Relaxed surfaces of Pd2STe3 (Cm)

Miller indices refer to the conventional cell with roughly a = 12.1 Å, b = 3.9 Å, c = 6.8 Å, beta = 124.3°. A slab's termination, or an adsorbate's site, needn't be the most stable one. Unless it was free, the lattice is the bulk crystal's, which may come from another functional.

A (100) slab (4 Pd, 2 S and 6 Te atoms), relaxed in RPBE with the first 6 atoms held:
12
Lattice="4.0001 0 0 0 6.9279 0 0 0 22.6337" pbc="T T F"
Te 0 4.623 5.908
Te 2 1.229 6.121
Pd 2 3.586 7.437
Pd 0 6.892 7.437
S 2 5.797 8.531
Te 0 2.339 8.862
Te 2 1.214 11.363
Te 0 4.683 11.564
Pd 0 0.126 12.834
Pd 2 3.467 12.854
S 0 2.35 13.947
Te 2 5.833 14.257

A (100) slab with O added as an adsorbate (1 O, 8 Pd, 4 S and 12 Te atoms), relaxed in RPBE with the first 12 atoms held:
25
Lattice="4.0001 6.9279 0 -4.0001 6.9279 0 0 0 22.6337" pbc="T T F"
Te 0 4.623 5.908
Te 0 11.551 5.908
Te -2 8.157 6.121
Te 2 8.157 6.121
Pd -2 3.586 7.437
Pd 2 3.586 7.437
Pd 0 6.892 7.437
Pd 0 13.82 7.437
S -2 5.797 8.531
S 2 5.797 8.531
Te 0 2.339 8.862
Te 0 9.267 8.862
Te -1.971 8.117 11.412
Te 2.05 8.117 11.411
Te 0.042 11.565 11.399
Te 0.042 4.657 11.625
Pd -3.961 6.963 12.827
Pd 0.039 7.033 12.888
Pd -1.907 10.383 12.865
Pd 1.99 10.383 12.864
S 0.039 2.294 13.981
S 0.04 9.285 13.964
Te -1.991 5.788 14.278
Te 2.068 5.788 14.278
O 0.038 2.25 15.484

A (100) slab with O added as an adsorbate (1 O, 8 Pd, 4 S and 12 Te atoms), relaxed in RPBE with the first 12 atoms held:
25
Lattice="4.0001 6.9279 0 -4.0001 6.9279 0 0 0 22.6337" pbc="T T F"
Te 0 4.623 5.908
Te 0 11.551 5.908
Te -2 8.157 6.121
Te 2 8.157 6.121
Pd -2 3.586 7.437
Pd 2 3.586 7.437
Pd 0 6.892 7.437
Pd 0 13.82 7.437
S -2 5.797 8.531
S 2 5.797 8.531
Te 0 2.339 8.862
Te 0 9.267 8.862
Te -2 8.13 11.38
Te 2 8.098 11.369
Te 0.042 4.631 11.696
Te -0.042 11.559 11.696
Pd -0.012 0.108 12.902
Pd 0.012 7.036 12.902
Pd 2 10.331 12.924
Pd -2 10.243 13.012
S -0.015 2.268 14.042
S 0.015 9.196 14.042
Te -2 5.776 14.308
Te 2 6.489 14.616
O 2 4.588 14.734

A (100) slab with OH added as an adsorbate (1 H, 1 O, 8 Pd, 4 S and 12 Te atoms), relaxed in RPBE with the first 12 atoms held:
26
Lattice="4.0001 6.9279 0 -4.0001 6.9279 0 0 0 22.6337" pbc="T T F"
Te 0 4.623 5.908
Te 0 11.551 5.908
Te -2 8.157 6.121
Te 2 8.157 6.121
Pd -2 3.586 7.437
Pd 2 3.586 7.437
Pd 0 6.892 7.437
Pd 0 13.82 7.437
S -2 5.797 8.531
S 2 5.797 8.531
Te 0 2.339 8.862
Te 0 9.267 8.862
Te -2.066 8.24 11.385
Te -0.34 11.858 11.354
Te 1.916 8.299 11.471
Te -0.231 4.746 11.67
Pd 1.649 10.579 12.803
Pd -0.042 0.228 12.886
Pd 1.905 3.581 12.87
Pd -0.107 7.138 12.903
S -0.157 9.408 13.983
S 0.266 2.313 14.233
Te -2.118 5.852 14.281
Te 1.94 5.944 14.292
H -1.934 9.023 15.454
O 1.103 1.956 15.648

A (100) slab with OH added as an adsorbate (1 H, 1 O, 8 Pd, 4 S and 12 Te atoms), relaxed in RPBE with the first 12 atoms held:
26
Lattice="4.0001 6.9279 0 -4.0001 6.9279 0 0 0 22.6337" pbc="T T F"
Te -2 5.874 5.952
Te 2 5.874 5.952
S 0 2.39 6.262
S 0 9.318 6.262
Pd 0 0.171 7.374
Pd -2 3.509 7.353
Pd 2 3.509 7.353
Pd 0 7.099 7.374
Te 0 4.731 8.632
Te 0 11.659 8.632
Te -2 8.183 8.862
Te 2 8.183 8.862
Te -0.068 9.429 11.293
Te -0.086 2.224 11.484
S -2.057 5.711 11.795
S 1.825 5.705 11.809
Pd -0.116 6.887 12.724
Pd 1.903 3.482 12.87
Pd 3.885 6.782 12.87
Pd 1.935 10.429 12.889
Te -2.049 8.027 14.119
Te 1.825 8.031 14.116
Te -0.095 11.449 14.387
Te -0.057 4.444 14.466
O -0.275 3.082 16.031
H 0.451 3.252 16.66
